Relaxed structures: P-4m2 CdZnTe2(100) [zincblende (110)] on F-43m GaAs(110)

3 cells of CdZnTe2(100) on 4 of GaAs(110), with [011] along [1-10]; the film is strained by +4.1% and +2.2% in the plane and −2.0% along its normal. The learned potential PET-MAD placed the film on the substrate, for up to three pairs of terminations. DFT then relaxed up to 6 Å on each side of the interface, with the rest of the substrate held and the rest of the film rigid, and the same atoms of each slab alone.

The interface (48 As, 15 Cd, 48 Ga, 30 Te and 15 Zn atoms), relaxed in r2SCAN+rVV10:
156
Lattice="7.9899 0 0 0 11.2994 0 0 0 57.6" pbc="T T F"
As 3.987 1.229 6.846
As 7.982 1.229 6.846
As 3.987 6.878 6.846
As 7.982 6.878 6.846
Ga 1.99 2.421 7.515
Ga 5.985 2.421 7.515
Ga 1.99 8.071 7.515
Ga 5.985 8.071 7.515
Ga 3.994 0.015 8.999
Ga 7.989 0.015 8.999
Ga 3.994 5.665 8.999
Ga 7.989 5.665 8.999
As 1.995 4.246 9.099
As 5.99 4.246 9.099
As 1.995 9.896 9.099
As 5.99 9.896 9.099
As 3.994 1.387 11.065
As 7.989 1.387 11.065
Ga 1.997 2.811 11.097
Ga 5.992 2.811 11.097
As 3.994 7.037 11.065
As 7.989 7.037 11.065
Ga 1.997 8.46 11.097
Ga 5.992 8.46 11.097
Ga 0 0 13.078
Ga 3.995 0 13.078
As 1.998 4.237 13.078
As 5.992 4.237 13.078
Ga 0 5.65 13.078
Ga 3.995 5.65 13.078
As 1.998 9.887 13.078
As 5.992 9.887 13.078
As 0 1.412 15.076
As 3.995 1.412 15.076
Ga 1.998 2.825 15.076
Ga 5.992 2.825 15.076
As 0 7.062 15.076
As 3.995 7.062 15.076
Ga 1.998 8.475 15.076
Ga 5.992 8.475 15.076
Ga 0 0 17.073
Ga 3.995 0 17.073
As 1.998 4.237 17.073
As 5.992 4.237 17.073
Ga 0 5.65 17.073
Ga 3.995 5.65 17.073
As 1.998 9.887 17.073
As 5.992 9.887 17.073
As 0 1.412 19.071
As 3.995 1.412 19.071
Ga 1.998 2.825 19.071
Ga 5.992 2.825 19.071
As 0 7.062 19.071
As 3.995 7.062 19.071
Ga 1.998 8.475 19.071
Ga 5.992 8.475 19.071
Ga 0 0 21.068
Ga 3.995 0 21.068
As 1.998 4.237 21.068
As 5.992 4.237 21.068
Ga 0 5.65 21.068
Ga 3.995 5.65 21.068
As 1.998 9.887 21.068
As 5.992 9.887 21.068
As 0 1.412 23.066
As 3.995 1.412 23.066
Ga 1.998 2.825 23.066
Ga 5.992 2.825 23.066
As 0 7.062 23.066
As 3.995 7.062 23.066
Ga 1.998 8.475 23.066
Ga 5.992 8.475 23.066
Ga 7.974 0.005 25.028
Ga 0.031 5.597 25.044
As 5.996 9.887 25.046
As 2.037 4.199 25.085
As 5.981 4.242 25.073
Ga 3.996 5.664 25.063
As 1.977 9.888 25.084
Ga 3.99 11.292 25.078
As 7.919 1.551 26.966
As 0.044 6.977 27.043
As 4.02 7.121 27.013
Ga 6.088 8.405 26.981
As 4.028 1.33 27.147
Ga 2.041 2.733 27.078
Ga 5.872 2.932 27.145
Ga 1.996 8.474 27.102
Ga 0.037 11.004 28.42
As 1.995 4.372 28.886
Ga 7.843 5.572 29.056
As 6.159 9.637 29.07
Ga 4.158 11.096 29.089
As 5.788 4.281 29.184
Ga 3.944 5.974 29.157
As 2.017 9.841 29.177
Zn 0.101 9.447 30.835
Zn 5.054 3.105 31.204
Zn 2.953 6.546 31.276
Te 0.236 6.922 31.318
Te 5.032 0.534 31.421
Te 2.456 3.726 31.372
Te 0.715 10.92 33.105
Cd 0.759 2.456 33.29
Cd 3.494 10.456 33.318
Te 6.237 3.698 33.489
Cd 6.394 6.498 33.458
Te 3.791 7.572 33.503
Te 2.411 3.69 35.363
Zn 4.917 2.676 35.539
Zn 2.383 6.436 35.464
Zn 7.636 10.23 35.462
Te 5.119 11.294 35.504
Te 7.901 7.543 35.557
Cd 0.985 2.696 37.648
Te 6.258 3.597 37.646
Cd 6.312 6.462 37.648
Te 3.594 7.363 37.646
Cd 3.649 10.229 37.648
Te 0.931 11.13 37.646
Zn 4.996 2.697 39.818
Te 2.481 3.745 39.818
Zn 2.333 6.463 39.818
Te 7.808 7.512 39.818
Zn 7.659 10.23 39.818
Te 5.145 11.278 39.818
Cd 0.985 2.696 41.99
Te 6.258 3.597 41.988
Cd 6.312 6.462 41.99
Te 3.594 7.363 41.988
Cd 3.649 10.229 41.99
Te 0.931 11.13 41.988
Zn 4.996 2.697 44.159
Te 2.481 3.745 44.16
Zn 2.333 6.463 44.159
Te 7.808 7.512 44.16
Zn 7.659 10.23 44.159
Te 5.145 11.278 44.16
Cd 0.985 2.696 46.332
Te 6.258 3.597 46.329
Cd 6.312 6.462 46.332
Te 3.594 7.363 46.329
Cd 3.649 10.229 46.332
Te 0.931 11.13 46.329
Zn 5.002 2.702 48.537
Te 2.484 3.749 48.516
Zn 2.339 6.469 48.537
Te 7.811 7.515 48.516
Zn 7.665 10.235 48.537
Te 5.147 11.282 48.516
Cd 0.598 2.417 50.075
Cd 5.925 6.183 50.075
Cd 3.262 9.949 50.075
Te 6.127 3.5 50.764
Te 3.463 7.266 50.764
Te 0.8 11.033 50.764

The strained slab of P-4m2 CdZnTe2(100) [zincblende (110)] alone (15 Cd, 30 Te and 15 Zn atoms), relaxed in r2SCAN+rVV10:
60
Lattice="7.9899 0 0 0 11.2994 0 0 0 33.6" pbc="T T F"
Te 2.393 3.679 6.907
Te 7.723 7.445 6.906
Te 5.06 11.216 6.902
Zn 4.608 2.425 7.654
Zn 1.948 6.189 7.655
Zn 7.27 9.953 7.653
Cd 0.988 2.69 9.147
Cd 6.318 6.46 9.147
Cd 3.652 10.228 9.145
Te 6.269 3.6 9.304
Te 3.606 7.369 9.303
Te 0.937 11.131 9.301
Te 2.453 3.731 11.385
Zn 2.308 6.448 11.449
Te 7.784 7.498 11.389
Te 5.12 11.265 11.388
Zn 4.968 2.683 11.451
Zn 7.633 10.216 11.45
Cd 0.985 2.696 13.582
Te 6.257 3.597 13.58
Cd 6.311 6.462 13.582
Te 3.594 7.363 13.58
Cd 3.648 10.229 13.582
Te 0.93 11.13 13.58
Zn 4.995 2.697 15.752
Te 2.481 3.745 15.752
Zn 2.332 6.463 15.752
Te 7.807 7.512 15.752
Zn 7.658 10.23 15.752
Te 5.144 11.278 15.752
Cd 0.985 2.696 17.924
Te 6.257 3.597 17.922
Cd 6.311 6.462 17.924
Te 3.594 7.363 17.922
Cd 3.648 10.229 17.924
Te 0.93 11.13 17.922
Zn 4.995 2.697 20.093
Te 2.481 3.745 20.094
Zn 2.332 6.463 20.093
Te 7.807 7.512 20.094
Zn 7.658 10.23 20.093
Te 5.144 11.278 20.094
Cd 0.985 2.696 22.266
Te 6.257 3.597 22.263
Cd 6.311 6.462 22.266
Te 3.594 7.363 22.263
Cd 3.648 10.229 22.266
Te 0.93 11.13 22.263
Zn 5.001 2.702 24.471
Te 2.483 3.749 24.45
Zn 2.338 6.469 24.471
Te 7.81 7.515 24.45
Zn 7.665 10.235 24.471
Te 5.147 11.282 24.45
Cd 0.598 2.417 26.009
Cd 5.924 6.183 26.009
Cd 3.261 9.949 26.009
Te 6.126 3.5 26.698
Te 3.463 7.266 26.698
Te 0.799 11.033 26.698

The interface (48 As, 15 Cd, 48 Ga, 30 Te and 15 Zn atoms), relaxed in r2SCAN+rVV10:
156
Lattice="7.9899 0 0 0 11.2994 0 0 0 57.6" pbc="T T F"
As 3.987 1.229 6.732
As 7.982 1.229 6.732
As 3.987 6.878 6.732
As 7.982 6.878 6.732
Ga 1.99 2.421 7.402
Ga 5.985 2.421 7.402
Ga 1.99 8.071 7.402
Ga 5.985 8.071 7.402
Ga 3.994 0.015 8.886
Ga 7.989 0.015 8.886
Ga 3.994 5.665 8.886
Ga 7.989 5.665 8.886
As 1.995 4.246 8.986
As 5.99 4.246 8.986
As 1.995 9.896 8.986
As 5.99 9.896 8.986
As 3.994 1.387 10.951
As 7.989 1.387 10.951
Ga 1.997 2.811 10.983
Ga 5.992 2.811 10.983
As 3.994 7.037 10.951
As 7.989 7.037 10.951
Ga 1.997 8.46 10.983
Ga 5.992 8.46 10.983
Ga 0 0 12.965
Ga 3.995 0 12.965
As 1.998 4.237 12.965
As 5.992 4.237 12.965
Ga 0 5.65 12.965
Ga 3.995 5.65 12.965
As 1.998 9.887 12.965
As 5.992 9.887 12.965
As 0 1.412 14.962
As 3.995 1.412 14.962
Ga 1.998 2.825 14.962
Ga 5.992 2.825 14.962
As 0 7.062 14.962
As 3.995 7.062 14.962
Ga 1.998 8.475 14.962
Ga 5.992 8.475 14.962
Ga 0 0 16.96
Ga 3.995 0 16.96
As 1.998 4.237 16.96
As 5.992 4.237 16.96
Ga 0 5.65 16.96
Ga 3.995 5.65 16.96
As 1.998 9.887 16.96
As 5.992 9.887 16.96
As 0 1.412 18.957
As 3.995 1.412 18.957
Ga 1.998 2.825 18.957
Ga 5.992 2.825 18.957
As 0 7.062 18.957
As 3.995 7.062 18.957
Ga 1.998 8.475 18.957
Ga 5.992 8.475 18.957
Ga 0 0 20.955
Ga 3.995 0 20.955
As 1.998 4.237 20.955
As 5.992 4.237 20.955
Ga 0 5.65 20.955
Ga 3.995 5.65 20.955
As 1.998 9.887 20.955
As 5.992 9.887 20.955
As 0 1.412 22.952
As 3.995 1.412 22.952
Ga 1.998 2.825 22.952
Ga 5.992 2.825 22.952
As 0 7.062 22.952
As 3.995 7.062 22.952
Ga 1.998 8.475 22.952
Ga 5.992 8.475 22.952
Ga 3.99 0.016 24.931
Ga 4.03 5.609 24.948
Ga 7.985 5.62 24.913
As 1.996 9.912 24.911
Ga 7.976 0.024 24.989
As 2.006 4.226 24.958
As 6.012 4.184 24.991
As 5.979 9.902 24.96
As 0.004 7.086 26.825
Ga 2.066 8.369 26.783
As 3.961 1.472 26.939
As 4.061 7.01 26.943
Ga 6.004 2.775 27.037
Ga 1.933 2.9 27.021
Ga 6.022 8.512 26.98
As 0.016 1.385 27.073
Ga 4.084 10.88 28.393
As 2.079 9.628 28.837
As 5.94 4.394 28.912
Ga 7.949 5.918 28.947
Ga 0.102 11.036 28.916
As 1.844 4.32 29.005
Ga 3.838 5.697 29.028
As 6.057 9.704 29.153
Cd 7.043 7.242 30.918
Cd 1.144 3.095 31.187
Cd 3.219 9.788 31.307
Te 6.383 3.805 31.435
Te 4.077 7.092 31.355
Te 0.902 0.293 31.471
Te 5.01 11.22 33.158
Zn 4.894 2.605 33.299
Zn 2.535 6.499 33.436
Te 0.083 7.762 33.447
Zn 7.569 10.432 33.45
Te 2.529 3.832 33.484
Te 6.26 3.636 35.425
Cd 6.434 6.515 35.433
Cd 3.689 10.325 35.497
Cd 0.963 2.762 35.572
Te 3.741 7.468 35.575
Te 0.968 11.238 35.564
Te 5.194 0.052 37.673
Zn 5.045 2.77 37.673
Te 2.53 3.818 37.673
Zn 2.382 6.536 37.673
Te 7.857 7.585 37.673
Zn 7.708 10.303 37.673
Cd 1.035 2.769 39.845
Te 6.307 3.67 39.843
Cd 6.361 6.535 39.845
Te 3.644 7.436 39.843
Cd 3.698 10.302 39.845
Te 0.98 11.203 39.843
Te 5.194 0.052 42.015
Zn 5.045 2.77 42.014
Te 2.53 3.818 42.015
Zn 2.382 6.536 42.014
Te 7.857 7.585 42.015
Zn 7.708 10.303 42.014
Cd 1.035 2.769 44.187
Te 6.307 3.67 44.184
Cd 6.361 6.535 44.187
Te 3.644 7.436 44.184
Cd 3.698 10.302 44.187
Te 0.98 11.203 44.184
Te 5.194 0.052 46.357
Zn 5.045 2.77 46.356
Te 2.53 3.818 46.357
Zn 2.382 6.536 46.356
Te 7.857 7.585 46.357
Zn 7.708 10.303 46.356
Te 6.35 3.689 48.488
Te 3.686 7.455 48.488
Te 1.023 11.222 48.488
Cd 1.078 2.787 48.605
Cd 6.405 6.554 48.605
Cd 3.741 10.32 48.605
Zn 4.676 2.505 50.124
Zn 2.013 6.272 50.124
Zn 7.34 10.038 50.124
Te 2.46 3.76 50.868
Te 7.786 7.527 50.868
Te 5.123 11.293 50.868

The strained slab of P-4m2 CdZnTe2(100) [zincblende (110)] alone (15 Cd, 30 Te and 15 Zn atoms), relaxed in r2SCAN+rVV10:
60
Lattice="7.9899 0 0 0 11.2994 0 0 0 33.6" pbc="T T F"
Te 6.189 3.565 6.907
Te 3.525 7.329 6.905
Te 0.864 11.097 6.906
Cd 0.657 2.48 7.602
Cd 5.983 6.247 7.603
Cd 3.321 10.011 7.602
Zn 5.049 2.761 9.122
Zn 2.386 6.528 9.121
Zn 7.713 10.296 9.122
Te 5.197 0.042 9.166
Te 2.534 3.809 9.166
Te 7.862 7.578 9.167
Te 6.309 3.657 11.323
Te 3.646 7.423 11.324
Te 0.983 11.19 11.324
Cd 1.04 2.756 11.364
Cd 6.367 6.522 11.364
Cd 3.704 10.289 11.364
Te 5.208 0.056 13.5
Zn 5.059 2.773 13.5
Te 2.545 3.822 13.5
Zn 2.396 6.54 13.5
Te 7.872 7.588 13.5
Zn 7.723 10.306 13.5
Cd 1.049 2.772 15.672
Te 6.321 3.673 15.67
Cd 6.376 6.539 15.672
Te 3.658 7.44 15.67
Cd 3.712 10.305 15.672
Te 0.995 11.206 15.67
Te 5.208 0.056 17.842
Zn 5.059 2.773 17.842
Te 2.545 3.822 17.842
Zn 2.396 6.54 17.842
Te 7.872 7.588 17.842
Zn 7.723 10.306 17.842
Cd 1.049 2.772 20.014
Te 6.321 3.673 20.012
Cd 6.376 6.539 20.014
Te 3.658 7.44 20.012
Cd 3.712 10.305 20.014
Te 0.995 11.206 20.012
Te 5.208 0.056 22.184
Zn 5.059 2.773 22.183
Te 2.545 3.822 22.184
Zn 2.396 6.54 22.183
Te 7.872 7.588 22.184
Zn 7.723 10.306 22.183
Te 6.364 3.693 24.315
Te 3.701 7.459 24.315
Te 1.037 11.226 24.315
Cd 1.093 2.791 24.432
Cd 6.419 6.558 24.432
Cd 3.756 10.324 24.432
Zn 4.691 2.509 25.951
Zn 2.027 6.275 25.951
Zn 7.354 10.042 25.951
Te 2.474 3.764 26.695
Te 7.801 7.53 26.695
Te 5.137 11.297 26.695
